Relaxed structures from a DFT study of these cases:
- an O vacancy near the interface of amorphous HfO2 on amorphous InGa3Zn2O8
- an O vacancy with added F near the interface of amorphous HfO2 on amorphous InGa3Zn2O8

They can include metastable forms and reference structures, such as a clean host or a free molecule. Learned potentials proposed many of the starting structures, and made any amorphous part.

A periodic cell (FGa30Hf40In10O159Zn20, charge +1), relaxed in r2SCAN:
260
Lattice="11 0 0 0 11 0 0 0 25.96" pbc="T T T"
Ga 0.847 4.798 0.237
O 0.623 1.295 0.348
Ga 1.822 9.294 0.548
O 4.518 5.691 0.711
O 4.277 10.962 0.661
O 0.604 7.94 0.776
O 3.479 8.419 0.901
Zn 4.757 1.86 1.001
O 10.252 5.775 0.973
In 9.703 2.418 1.074
O 7.656 9.936 1.335
Zn 7.254 0.831 1.713
O 1.832 5.479 1.705
O 7.18 5.84 1.693
Zn 7.088 7.939 1.793
In 9.768 9.816 1.818
O 1.024 10.321 1.904
Ga 1.39 1.272 2.099
O 6.21 2.599 2.135
Zn 5.723 4.553 2.11
Ga 4.508 9.751 2.093
O 3.147 2.006 2.179
O 0.582 3.025 2.344
Ga 0.5 6.75 2.284
O 9.072 7.778 2.286
O 9.329 0.843 2.45
Ga 8.89 5.563 2.514
In 3.459 6.766 2.452
O 8.873 3.683 2.559
Zn 2.652 3.821 2.71
O 5.242 8.061 2.855
O 5.748 0.045 2.992
O 1.689 7.842 3.169
O 4.241 4.924 3.378
O 3.329 10.133 3.459
Zn 7.539 2.806 3.637
O 10.572 5.776 3.572
Zn 4.017 0.975 3.715
Ga 1.483 9.654 3.716
Ga 0.181 4.052 3.862
O 1.165 0.74 4.028
O 10.312 9.633 3.966
O 8.134 6.081 4.227
In 10.076 0.794 4.471
In 9.085 7.94 4.464
Ga 6.749 10.641 4.462
O 1.904 4.28 4.554
Ga 5.46 7.883 4.71
O 7.121 8.88 4.679
O 7.995 1.013 4.88
O 3.473 6.948 4.876
O 10.266 2.95 5.009
O 6.547 3.572 5.058
Ga 3.447 5.103 5.156
O 3.641 1.917 5.288
Ga 7.194 5.196 5.484
O 1.661 9.388 5.598
O 5.876 6.431 5.719
O 5.878 0.236 5.972
In 1.884 1.138 6.034
Zn 4.994 2.929 6.139
Ga 2.801 8.091 6.134
O 9.771 7.894 6.433
O 4.617 8.715 6.357
O 10.806 0.274 6.49
Ga 7.417 1.175 6.722
Zn 0.065 9.282 6.711
Ga 10.46 3.414 6.771
O 4.024 4.564 6.834
O 7.992 5.194 7.161
Ga 4.794 10.397 7.151
O 0.99 2.541 7.346
O 10.595 5.156 7.26
Zn 5.678 7.225 7.421
O 3.088 0.003 7.462
O 9.035 2.343 7.457
O 6.239 2.355 7.531
Ga 9.155 6.601 7.587
O 2.089 7.499 7.73
O 8.283 10.777 7.681
Ga 9.896 0.687 8.06
Zn 0.969 5.934 8.237
O 7.436 7.61 8.222
In 7.649 3.673 8.57
O 0.523 9.776 8.649
O 5.805 10.362 8.681
Ga 4.169 4.727 8.757
Ga 7.492 9.411 8.763
O 4.559 6.733 8.911
Zn 1.762 2.655 9.03
Ga 2.279 10.36 8.986
Zn 5.375 1.747 9.224
O 3.728 2.948 9.182
O 10.239 6.905 9.185
O 5.973 4.677 9.504
Ga 2.888 7.458 9.478
O 2.398 5.524 9.573
O 3.489 9.231 9.834
O 9.967 1.003 9.854
O 1.956 0.813 10.011
O 7.161 2.143 9.976
Ga 10.771 8.672 9.957
O 8.986 9.268 9.967
In 6.341 6.618 10.216
O 8.788 4.346 10.26
O 6.416 8.748 10.492
O 1.364 7.829 10.637
Ga 5.039 10.015 10.645
Ga 9.575 5.934 10.674
O 4.779 0.811 10.79
Ga 8.401 1.109 10.838
O 1.173 3.217 10.78
Zn 0.424 0.362 11.032
In 3.2 2.041 11.342
Ga 1.87 4.916 11.345
O 8.18 6.909 11.329
Zn 7.343 3.566 11.475
Ga 8.024 8.811 11.538
O 0.008 5.395 11.68
O 3.498 4.076 11.761
O 10.965 9.557 11.829
O 7.674 10.724 11.773
O 5.132 6.636 11.955
In 10.384 3.203 12.079
O 8.571 2.264 12.245
Ga 1.115 8.093 12.517
O 10.972 1.193 12.675
Ga 4.731 5.004 12.671
O 5.094 9.847 12.662
O 6.19 3.915 12.894
O 2.114 6.316 12.855
O 2.706 0.974 13.057
Zn 5.7 7.941 13.224
O 7.532 8.684 13.387
Zn 10.249 10.512 13.433
O 1.078 3.627 13.472
O 10.584 7.482 13.496
Zn 3.442 10.253 13.638
Hf 6.792 10.756 13.645
O 9.542 4.476 13.726
Hf 0.264 5.552 13.882
O 2.224 8.664 13.953
F 5.483 1.567 14.206
Hf 1.253 1.768 14.234
O 4.459 5.2 14.489
O 8.622 10.822 14.479
Zn 8.98 7.567 14.608
Hf 3.246 6.826 14.723
Hf 6.187 3.653 14.932
O 4.933 7.95 14.974
O 0.366 10.888 15.097
O 10.468 2.308 15.302
O 7.838 2.478 15.445
O 1.696 5.678 15.381
O 5.946 10.509 15.452
O 7.272 5.122 15.604
O 3.212 10.617 15.567
O 2.536 2.278 15.703
Hf 9.284 4.04 15.725
O 10.166 5.959 15.673
Hf 9.284 0.963 16.03
Hf 1.528 9.555 16.149
Hf 4.519 1.023 16.231
O 7.91 7.83 16.192
O 5.075 3.043 16.457
O 2.654 7.7 16.602
Hf 6.054 8.802 16.595
O 10.963 8.174 16.714
O 0.122 4.013 17.019
Hf 0.743 6.279 17.082
Hf 1.9 3.065 17.404
O 9.838 10.49 17.411
O 8.646 4.464 17.597
Hf 7.073 5.792 17.586
O 5.395 7.116 17.565
O 5.922 0.996 17.679
Hf 9.153 8.55 17.776
O 9.319 1.914 17.874
O 1.943 10.19 17.917
O 3.458 1.771 18.034
O 4.801 9.611 18.033
O 7.387 9.604 17.994
O 2.291 4.931 18.083
Hf 3.638 7.968 18.477
O 0.872 1.797 18.592
Hf 5.329 2.742 18.72
O 6.072 4.573 18.694
O 8.271 6.918 18.721
Hf 10.058 3.648 18.851
O 10.772 5.761 18.87
O 1.633 7.517 19.01
Hf 10.089 0.481 19.166
Hf 2.664 0.41 19.422
Hf 6.429 10.887 19.352
O 10.159 8.495 19.534
O 6.926 2.032 19.8
O 3.819 6.427 19.815
Hf 1.733 5.64 19.976
O 4.638 0.861 20.079
O 3.165 9.409 20.128
O 8.41 10.783 20.144
O 8.792 4.517 20.166
O 0.715 3.892 20.289
O 0.728 10.842 20.265
O 4.404 3.454 20.429
Hf 9.459 6.457 20.43
O 9.788 2.106 20.461
Hf 0.937 8.797 20.569
O 6.158 9.7 21.032
O 2.377 1.693 21.096
Hf 7.667 3.191 21.275
O 0.38 6.795 21.281
O 8.088 7.66 21.317
Hf 4.62 5.297 21.36
Hf 0.521 2.262 21.516
O 6.617 4.886 21.796
O 2.561 5.496 21.823
Hf 8.167 9.598 21.841
Hf 4.342 9.009 21.905
Hf 4.239 1.973 21.988
O 10.307 9.43 21.979
O 5.288 7.157 22.084
O 2.273 8.391 22.195
O 9.114 5.614 22.403
O 6.239 2.116 22.5
O 4.17 10.934 22.524
O 4.217 3.934 22.942
Hf 7.253 6.625 22.912
O 8.683 2.786 22.974
O 0.436 3.45 23.108
Hf 1.59 6.728 23.137
O 0.451 0.899 23.208
O 7.3 8.628 23.523
O 8.702 10.731 23.522
Hf 10.695 10.125 23.793
Hf 9.62 4.377 23.912
O 3.158 1.689 24.037
O 0.278 8.152 23.993
O 4.3 8.903 24.025
Hf 7.1 2.147 24.41
O 5.812 5.896 24.437
O 3.111 6.333 24.404
Hf 1.252 2.171 24.644
O 0.298 5.749 24.55
Hf 3.904 10.843 24.569
O 6.06 0.255 24.661
O 8.524 6.406 24.68
Hf 4.128 4.434 24.852
O 1.904 10.222 24.936
O 8.024 3.845 25.124
Hf 7.498 9.929 25.165
Hf 4.664 7.413 25.34
O 5.411 2.947 25.402
Hf 10.161 7.317 25.44
O 10.663 3.459 25.522
O 2.313 3.793 25.5
O 9.609 9.377 25.557
Zn 7.185 5.426 25.805
O 8.192 1.203 25.882
O 6.327 8.318 25.949

A periodic cell (FGa30Hf40In10O159Zn20, charge +1), relaxed in HSE06:
260
Lattice="11 0 0 0 11 0 0 0 25.96" pbc="T T T"
Ga 0.867 4.825 0.202
O 0.646 1.316 0.364
Ga 1.824 9.317 0.553
O 4.526 5.713 0.702
O 4.296 10.973 0.66
O 0.612 7.959 0.769
O 3.482 8.438 0.891
Zn 4.76 1.876 1.007
O 10.263 5.809 0.952
In 9.739 2.428 1.095
O 7.677 9.951 1.312
Zn 7.274 0.843 1.706
O 1.834 5.48 1.683
O 7.193 5.845 1.703
Zn 7.085 7.949 1.8
In 9.757 9.824 1.84
O 1.007 10.326 1.919
Ga 1.391 1.27 2.122
O 6.219 2.606 2.145
Zn 5.723 4.566 2.109
Ga 4.5 9.764 2.096
O 3.142 2.009 2.184
Ga 0.508 6.749 2.266
O 9.056 7.79 2.322
O 0.58 3.009 2.376
In 3.46 6.765 2.43
O 9.329 0.856 2.473
Ga 8.899 5.582 2.533
O 8.891 3.701 2.555
Zn 2.632 3.826 2.707
O 5.216 8.069 2.857
O 5.75 0.045 2.992
O 1.706 7.842 3.137
O 4.225 4.933 3.365
O 10.588 5.771 3.548
O 3.315 10.151 3.451
Zn 7.553 2.838 3.64
Zn 4.017 0.986 3.714
Ga 1.482 9.648 3.718
Ga 0.165 4.049 3.875
O 10.273 9.645 3.979
O 1.15 0.738 4.056
O 8.171 6.066 4.274
In 10.062 0.79 4.501
In 9.037 7.963 4.482
Ga 6.725 10.651 4.476
O 1.895 4.272 4.557
Ga 5.421 7.89 4.713
O 7.08 8.887 4.669
O 7.988 0.987 4.93
O 3.459 6.929 4.885
O 10.254 2.951 5.029
O 6.572 3.594 5.068
Ga 3.44 5.088 5.151
O 3.654 1.942 5.281
Ga 7.194 5.214 5.529
O 1.593 9.322 5.576
O 5.878 6.456 5.718
O 5.845 0.229 5.982
In 1.87 1.238 6.014
Zn 5.028 2.928 6.139
Ga 2.751 8.062 6.126
O 9.707 7.91 6.443
O 4.559 8.716 6.351
O 10.773 0.318 6.538
Zn 0.003 9.316 6.693
Ga 7.392 1.129 6.761
Ga 10.431 3.41 6.794
O 4.043 4.553 6.825
Ga 4.715 10.401 7.138
O 1.012 2.618 7.327
O 7.909 5.223 7.253
O 10.503 5.154 7.283
O 2.997 0.019 7.402
Zn 5.633 7.244 7.418
O 9.041 2.344 7.528
O 6.255 2.35 7.554
Ga 9.075 6.646 7.615
O 2.02 7.483 7.708
O 8.251 10.776 7.766
Ga 9.863 0.664 8.146
Zn 0.889 5.948 8.223
O 7.363 7.679 8.239
In 7.651 3.636 8.624
Ga 4.182 4.704 8.75
O 0.39 9.82 8.668
O 5.728 10.451 8.656
O 4.505 6.684 8.896
Ga 7.395 9.448 8.858
Ga 2.174 10.368 8.92
Zn 1.75 2.662 9.033
Zn 5.373 1.629 9.214
O 3.724 2.943 9.204
O 10.153 6.927 9.201
Ga 2.81 7.442 9.452
O 5.99 4.667 9.562
O 2.322 5.52 9.557
O 3.43 9.22 9.628
O 1.929 0.808 9.995
O 9.872 1.002 9.962
O 7.145 2.073 10.012
Ga 10.686 8.706 10.008
O 8.904 9.335 10.116
In 6.261 6.671 10.212
O 8.827 4.202 10.408
O 6.362 8.851 10.498
O 1.306 7.883 10.625
O 1.032 3.201 10.744
Ga 9.505 5.906 10.67
Ga 4.834 9.97 10.706
O 4.754 0.801 10.839
Ga 8.29 0.977 10.932
Zn 0.424 0.44 11.088
O 8.093 6.882 11.197
In 3.197 2.041 11.323
Ga 1.755 4.882 11.29
Zn 7.176 3.517 11.456
O 10.969 5.439 11.656
Ga 7.911 8.813 11.66
O 3.369 4.077 11.77
O 5.058 6.703 11.916
O 0.005 9.612 11.881
In 10.199 3.207 12.022
O 7.622 10.72 12.109
O 8.28 2.127 12.423
Ga 1.085 8.095 12.535
O 4.53 9.536 12.46
Ga 4.605 5.099 12.569
O 10.811 1.265 12.705
O 6.035 3.972 12.85
O 2.077 6.393 12.847
O 2.554 1.022 13.014
Zn 5.646 8.132 13.196
O 1.011 3.68 13.402
O 7.57 8.348 13.394
Zn 10.238 10.501 13.433
O 10.543 7.468 13.48
O 9.458 4.47 13.614
Zn 3.347 10.322 13.67
Hf 0.224 5.566 13.839
Hf 7.192 0.809 13.888
O 2.061 8.695 14.102
F 5.136 1.836 14.223
Hf 1.195 1.89 14.202
O 4.378 5.293 14.427
Zn 8.847 7.428 14.516
Hf 3.189 6.968 14.719
O 8.72 10.843 14.674
Hf 5.862 3.883 14.903
O 7.553 2.493 15.033
O 4.914 8.05 14.991
O 0.415 10.95 15.157
O 10.347 2.324 15.254
O 1.678 5.722 15.319
O 6.027 10.769 15.283
Hf 9.096 3.961 15.58
O 7.191 5.128 15.589
O 10.115 5.8 15.628
O 3.21 10.646 15.608
O 2.457 2.312 15.708
Hf 9.724 0.71 16.175
Hf 4.534 1.06 16.21
O 7.936 7.779 16.232
Hf 1.544 9.513 16.233
Hf 6.166 8.93 16.442
O 4.989 3.133 16.519
O 2.693 7.723 16.613
O 10.98 8.047 16.689
O 0.155 3.934 17.048
Hf 0.697 6.135 17.026
Hf 1.945 3.04 17.462
O 8.609 4.354 17.511
O 5.508 7.252 17.521
O 10.344 10.343 17.532
O 5.974 1.089 17.646
Hf 7.08 5.854 17.567
Hf 9.23 8.503 17.768
O 7.631 9.809 17.781
O 9.377 1.745 17.88
O 3.501 1.756 18.041
O 2.294 4.961 18.026
O 5.017 9.684 17.994
O 2.23 10.012 17.979
Hf 3.705 8.073 18.451
O 0.952 1.667 18.563
Hf 5.371 2.787 18.708
O 6.075 4.644 18.686
O 8.324 6.912 18.715
Hf 10.04 3.603 18.795
O 10.781 5.741 18.862
O 1.694 7.546 19.059
Hf 10.166 0.409 19.285
Hf 6.485 10.918 19.267
Hf 2.75 0.392 19.433
O 10.178 8.457 19.568
O 3.869 6.447 19.738
O 6.981 2.078 19.791
Hf 1.78 5.662 19.923
O 4.712 0.885 20.066
O 8.825 4.495 20.128
O 3.332 9.409 20.147
O 8.435 10.765 20.138
O 0.792 3.858 20.18
O 0.841 10.778 20.271
O 4.423 3.466 20.411
Hf 9.492 6.438 20.431
O 9.888 2.087 20.457
Hf 0.978 8.756 20.581
O 6.212 9.71 20.975
O 2.43 1.683 21.103
Hf 7.685 3.223 21.291
Hf 4.645 5.326 21.296
O 0.406 6.764 21.285
O 8.126 7.648 21.326
Hf 0.601 2.326 21.513
O 6.63 4.905 21.774
O 2.606 5.521 21.772
Hf 8.177 9.588 21.833
Hf 4.427 9.035 21.901
Hf 4.29 1.992 21.98
O 10.324 9.457 21.968
O 5.319 7.161 22.062
O 2.321 8.386 22.172
O 9.112 5.578 22.381
O 6.279 2.145 22.509
O 4.243 10.957 22.534
O 4.245 3.95 22.913
Hf 7.261 6.624 22.902
O 8.716 2.793 22.975
O 0.479 3.484 23.105
Hf 1.63 6.737 23.114
O 0.464 0.929 23.208
O 7.279 8.639 23.5
O 8.715 10.718 23.519
Hf 10.713 10.146 23.777
Hf 9.641 4.385 23.91
O 3.177 1.699 24.036
O 0.322 8.175 23.972
O 4.317 8.921 24.031
Hf 7.124 2.171 24.425
O 5.83 5.913 24.435
O 3.142 6.338 24.384
O 0.322 5.768 24.527
Hf 3.929 10.857 24.57
O 6.096 0.274 24.683
Hf 1.276 2.177 24.654
O 8.555 6.436 24.651
Hf 4.153 4.448 24.818
O 1.925 10.254 24.95
O 8.029 3.888 25.091
Hf 7.516 9.922 25.151
Hf 4.674 7.427 25.34
O 5.424 2.966 25.404
Hf 10.197 7.338 25.413
O 10.682 3.473 25.526
O 2.332 3.814 25.474
O 9.628 9.382 25.545
Zn 7.222 5.473 25.803
O 8.229 1.259 25.896
O 6.349 8.314 25.947

A periodic cell (FGa30Hf40In10O159Zn20, charge +1), relaxed in HSE06:
260
Lattice="11 0 0 0 11 0 0 0 25.96" pbc="T T T"
Ga 0.896 4.847 0.183
O 0.656 1.325 0.358
Ga 1.828 9.341 0.556
O 4.3 10.983 0.649
O 4.531 5.746 0.722
O 0.6 7.999 0.793
O 10.292 5.83 0.934
O 3.476 8.462 0.899
Zn 4.765 1.885 0.998
In 9.751 2.442 1.093
O 7.712 9.958 1.319
Zn 7.293 0.849 1.721
O 1.845 5.486 1.679
O 7.192 5.858 1.714
Zn 7.087 7.962 1.796
In 9.776 9.815 1.85
O 1.015 10.344 1.928
Ga 1.394 1.276 2.126
O 6.222 2.613 2.142
Zn 5.715 4.576 2.095
Ga 4.5 9.774 2.093
O 3.144 2.013 2.178
Ga 0.517 6.751 2.266
O 9.045 7.776 2.344
O 0.579 3.006 2.381
In 3.468 6.764 2.442
O 9.341 0.865 2.469
O 8.893 3.717 2.544
Ga 8.898 5.601 2.544
Zn 2.628 3.827 2.705
O 5.213 8.075 2.861
O 5.76 0.046 2.983
O 1.714 7.846 3.139
O 4.226 4.914 3.369
O 10.592 5.771 3.541
O 3.322 10.166 3.455
Zn 7.553 2.861 3.633
Zn 4.031 1 3.709
Ga 1.496 9.652 3.722
Ga 0.154 4.046 3.878
O 10.265 9.641 3.985
O 1.148 0.739 4.064
O 8.181 6.042 4.304
In 10.056 0.786 4.502
In 9.023 7.956 4.494
Ga 6.718 10.643 4.477
O 1.886 4.26 4.556
Ga 5.417 7.878 4.715
O 7.071 8.879 4.678
O 7.983 0.97 4.935
O 3.454 6.904 4.876
O 10.224 2.949 5.021
O 6.587 3.565 5.096
Ga 3.438 5.062 5.151
O 3.659 1.962 5.27
Ga 7.192 5.194 5.553
O 1.582 9.303 5.574
O 5.872 6.437 5.714
O 5.827 0.223 5.977
In 1.872 1.263 6.001
Ga 2.73 8.029 6.112
Zn 5.033 2.916 6.162
O 4.539 8.696 6.344
O 10.757 0.317 6.541
O 9.686 7.896 6.453
Zn 10.979 9.31 6.668
Ga 7.382 1.121 6.758
Ga 10.391 3.393 6.791
O 4.036 4.539 6.831
Ga 4.694 10.384 7.124
O 0.997 2.634 7.299
O 10.473 5.138 7.272
O 7.883 5.191 7.289
O 2.979 0.018 7.377
Zn 5.602 7.217 7.416
O 9.018 2.328 7.55
O 6.246 2.319 7.585
Ga 9.053 6.621 7.616
O 1.991 7.43 7.682
O 8.226 10.757 7.761
Ga 9.838 0.634 8.15
Zn 0.868 5.898 8.225
O 7.339 7.653 8.225
O 0.349 9.8 8.648
O 5.704 10.418 8.648
In 7.621 3.606 8.681
Ga 4.151 4.677 8.76
Ga 7.369 9.418 8.84
O 4.481 6.663 8.897
Ga 2.136 10.35 8.877
Zn 1.724 2.654 9.006
Zn 5.36 1.591 9.23
O 3.702 2.902 9.187
O 10.122 6.887 9.204
Ga 2.779 7.408 9.421
O 5.947 4.636 9.567
O 2.306 5.478 9.557
O 3.388 9.189 9.56
O 1.888 0.783 9.957
O 9.825 0.985 9.97
Ga 10.653 8.673 9.981
O 7.095 2.076 10.094
O 8.873 9.307 10.098
In 6.244 6.627 10.2
O 8.78 4.161 10.48
O 6.317 8.8 10.482
O 1.275 7.836 10.584
O 1.038 3.173 10.726
Ga 9.481 5.87 10.681
Ga 4.785 9.916 10.658
O 4.709 0.738 10.827
Ga 8.253 0.95 10.956
Zn 0.391 0.429 11.062
O 8.073 6.859 11.188
In 3.162 2.017 11.27
Ga 1.751 4.845 11.319
Zn 7.18 3.465 11.606
Ga 7.869 8.788 11.636
O 10.942 5.393 11.655
O 3.388 4.041 11.752
O 0.008 9.584 11.839
O 5.098 6.567 11.94
In 10.212 3.167 12.044
O 7.574 10.673 12.088
O 4.38 9.393 12.376
O 8.288 2.05 12.499
Ga 1.05 8.046 12.48
Ga 4.643 4.977 12.605
O 10.869 1.257 12.708
O 2.045 6.364 12.823
O 2.622 1.063 13.016
O 6.01 3.806 13.042
Zn 5.577 8.073 13.132
O 1.032 3.686 13.339
O 10.506 7.417 13.429
O 7.481 8.319 13.357
Zn 10.375 10.47 13.442
Zn 3.274 10.304 13.565
O 9.441 4.399 13.657
Hf 0.183 5.521 13.844
Hf 7.317 0.673 13.946
O 1.964 8.674 14.069
Hf 1.268 1.923 14.235
Zn 8.848 7.496 14.432
O 4.29 5.261 14.458
O 8.814 10.641 14.607
Hf 3.091 6.975 14.681
F 5.195 1.942 14.907
O 4.878 7.935 14.945
Hf 5.671 3.988 15.12
O 0.394 0.002 15.162
O 6.064 10.586 15.228
O 7.946 2.057 15.315
O 10.501 2.41 15.289
O 1.634 5.716 15.312
O 3.078 10.64 15.475
O 7.235 5.036 15.571
O 2.437 2.599 15.683
Hf 9.118 3.97 15.659
O 10.118 5.772 15.659
Hf 9.614 0.858 16.083
O 8.022 7.858 16.13
Hf 1.436 9.518 16.202
Hf 6.195 8.72 16.336
Hf 4.606 0.487 16.44
O 2.622 7.728 16.576
O 10.942 8.063 16.724
Hf 0.679 6.16 17.041
O 5.374 3.909 17.085
O 0.136 3.961 17.126
Hf 1.963 3.09 17.48
O 5.514 7.201 17.548
O 4.795 9.756 17.527
O 10.103 10.367 17.469
O 8.501 4.276 17.605
O 6.08 1.151 17.705
Hf 6.889 5.579 17.786
Hf 9.121 8.48 17.782
O 3.583 1.766 17.942
O 9.466 1.814 17.881
O 7.422 9.641 17.932
O 2.177 10.066 17.918
O 2.292 5.02 18.011
Hf 3.642 8.088 18.403
O 1.051 1.617 18.563
O 8.237 6.818 18.68
Hf 5.372 2.792 18.843
Hf 10.05 3.623 18.853
O 10.773 5.757 18.888
O 1.683 7.585 19.062
Hf 10.258 0.439 19.197
Hf 6.633 0.019 19.351
Hf 2.765 0.413 19.406
O 6.135 4.734 19.412
O 10.121 8.408 19.575
O 3.866 6.479 19.674
O 7.039 2.098 19.858
Hf 1.803 5.681 19.931
O 4.754 0.929 20.034
O 3.525 9.444 20.018
O 8.538 10.801 20.139
O 0.866 3.847 20.159
O 8.867 4.5 20.209
O 0.877 10.719 20.225
O 9.967 2.081 20.437
O 4.24 3.428 20.423
Hf 9.465 6.457 20.43
Hf 0.89 8.736 20.598
O 6.279 9.789 20.99
O 2.427 1.599 21.117
Hf 4.761 5.324 21.161
O 0.406 6.742 21.301
O 8.122 7.676 21.342
Hf 7.666 3.296 21.351
Hf 0.631 2.334 21.518
O 2.689 5.582 21.741
Hf 4.465 9.043 21.856
Hf 8.219 9.615 21.85
Hf 4.267 2.008 22.02
O 6.64 4.908 21.98
O 5.355 7.181 22.003
O 10.351 9.445 21.989
O 2.355 8.411 22.077
O 9.122 5.629 22.419
O 6.269 2.154 22.523
O 4.263 10.955 22.519
O 4.267 3.97 22.894
Hf 7.274 6.666 22.943
O 8.73 2.813 22.98
O 0.496 3.501 23.104
Hf 1.69 6.76 23.087
O 0.485 0.947 23.211
O 7.293 8.691 23.509
O 8.759 10.744 23.526
Hf 10.757 10.163 23.8
Hf 9.666 4.403 23.91
O 3.195 1.702 24.016
O 0.399 8.2 23.976
O 4.317 8.914 24.006
Hf 7.123 2.197 24.435
O 3.155 6.36 24.396
O 0.354 5.786 24.5
O 5.837 5.962 24.468
Hf 3.951 10.848 24.553
O 6.106 0.293 24.682
Hf 1.295 2.195 24.659
O 8.561 6.491 24.689
Hf 4.177 4.484 24.781
O 1.931 10.275 24.948
O 8.056 3.908 25.1
Hf 7.545 9.96 25.16
O 5.435 2.996 25.405
Hf 10.24 7.35 25.395
Hf 4.678 7.456 25.366
O 10.707 3.49 25.527
O 2.359 3.83 25.454
O 9.661 9.397 25.537
Zn 7.244 5.487 25.815
O 8.231 1.267 25.895
O 6.339 8.372 25.956
